Relaxed surfaces of Sn3Se3S3Be2Cl4 (P-1)

Miller indices refer to the conventional cell with roughly a = 6.5 Å, b = 11.0 Å, c = 23.6 Å, alpha = 83.3°, beta = 87.9°, gamma = 90.0°. A slab's termination, or an adsorbate's site, needn't be the most stable one. Unless it was free, the lattice is the bulk crystal's, which may come from another functional.

A (001) slab (8 Be, 16 Cl, 12 S, 12 Se and 12 Sn atoms), relaxed in r2SCAN:
60
Lattice="6.5258 0 0 -0.0004 11.04 0 0 0 34.3815" pbc="T T F"
Se 4.363 3.706 7.129
Se 4.359 0.006 7.151
Se 1.111 9.183 7.162
S 1.095 1.858 7.302
S 1.101 5.538 7.3
S 4.355 7.353 7.306
Sn 3.238 1.872 8.742
Sn 0.038 3.711 8.738
Sn 3.27 5.527 8.748
Sn 0.009 0.007 8.755
Sn 6.502 7.343 8.759
Sn 3.305 9.183 8.769
S 2.183 3.706 10.196
S 5.437 5.515 10.196
S 5.453 9.193 10.204
Se 5.435 1.876 10.343
Se 2.186 0.008 10.363
Se 2.175 7.344 10.373
Cl 4.125 3.344 13.876
Cl 4.084 8.851 13.915
Cl 6.26 0.561 13.958
Cl 6.276 6.112 13.977
Be 5.156 1.957 14.984
Be 5.165 4.719 14.992
Be 5.147 7.476 15.009
Be 5.138 10.236 15.002
Cl 4.029 0.59 16.021
Cl 4.04 6.084 16.034
Cl 6.212 3.331 16.083
Cl 6.187 8.863 16.107
Cl 0.774 0.583 18.299
Cl 0.798 6.092 18.274
Cl 2.946 8.87 18.348
Cl 2.957 3.325 18.36
Be 1.83 1.957 19.397
Be 1.848 4.719 19.379
Be 1.839 7.479 19.372
Be 1.821 10.235 19.39
Cl 0.727 3.353 20.423
Cl 0.71 8.842 20.405
Cl 2.861 0.571 20.506
Cl 2.902 6.104 20.467
Se 1.551 2.039 24.038
Se 4.8 3.906 24.019
Se 4.811 7.611 24.009
S 4.803 0.208 24.185
S 1.533 5.762 24.177
S 1.549 9.439 24.185
Sn 0.422 0.204 25.644
Sn 3.748 2.042 25.64
Sn 0.451 3.907 25.627
Sn 3.681 5.772 25.613
Sn 0.483 7.612 25.623
Sn 3.716 9.428 25.633
S 5.891 2.056 27.079
S 2.631 7.602 27.075
S 5.885 9.417 27.082
Se 2.627 3.908 27.231
Se 5.875 5.771 27.22
Se 2.623 0.209 27.252

A (001) slab (8 Be, 16 Cl, 12 S, 12 Se and 12 Sn atoms), relaxed in r2SCAN:
60
Lattice="6.5258 0 0 -0.0004 11.04 0 0 0 35.4594" pbc="T T F"
Cl 0.803 6.092 7.14
Cl 0.776 0.582 7.167
Cl 2.96 3.323 7.23
Cl 2.95 8.871 7.219
Be 1.851 4.719 8.245
Be 1.843 7.478 8.24
Be 1.831 1.957 8.266
Be 1.822 10.235 8.26
Cl 0.726 3.354 9.288
Cl 2.906 6.102 9.334
Cl 0.711 8.84 9.274
Cl 2.861 0.571 9.377
Se 1.575 2.041 12.897
Se 4.823 3.909 12.876
Se 4.835 7.616 12.869
S 4.828 0.212 13.046
S 1.557 5.768 13.033
S 1.573 9.444 13.047
Sn 0.447 0.207 14.507
Sn 3.773 2.045 14.499
Sn 0.476 3.911 14.48
Sn 3.705 5.777 14.469
Sn 0.51 7.617 14.483
Sn 3.741 9.431 14.496
S 5.916 2.061 15.941
S 2.656 7.605 15.938
S 5.911 9.421 15.947
Se 2.65 0.212 16.115
Se 2.651 3.915 16.087
Se 5.903 5.774 16.077
Se 4.797 7.618 19.345
Se 1.544 2.055 19.382
Se 4.796 3.915 19.372
S 4.791 0.225 19.521
S 1.531 5.768 19.518
S 1.535 9.448 19.513
Sn 0.411 0.212 20.976
Sn 3.742 2.052 20.99
Sn 0.445 3.918 20.979
Sn 3.674 5.784 20.96
Sn 0.474 7.622 20.953
Sn 3.705 9.438 20.963
S 5.89 2.061 22.426
S 2.618 7.618 22.413
S 5.874 9.426 22.413
Se 2.612 0.213 22.59
Se 2.623 3.92 22.583
Se 5.871 5.789 22.562
Cl 4.541 1.727 26.125
Cl 4.585 7.258 26.083
Cl 0.195 4.475 26.171
Cl 0.209 10.029 26.186
Be 5.603 0.352 27.22
Be 5.595 3.11 27.214
Be 5.616 5.873 27.193
Be 5.624 8.634 27.199
Cl 4.486 4.506 28.23
Cl 4.496 9.998 28.24
Cl 0.118 1.737 28.32
Cl 0.145 7.247 28.292
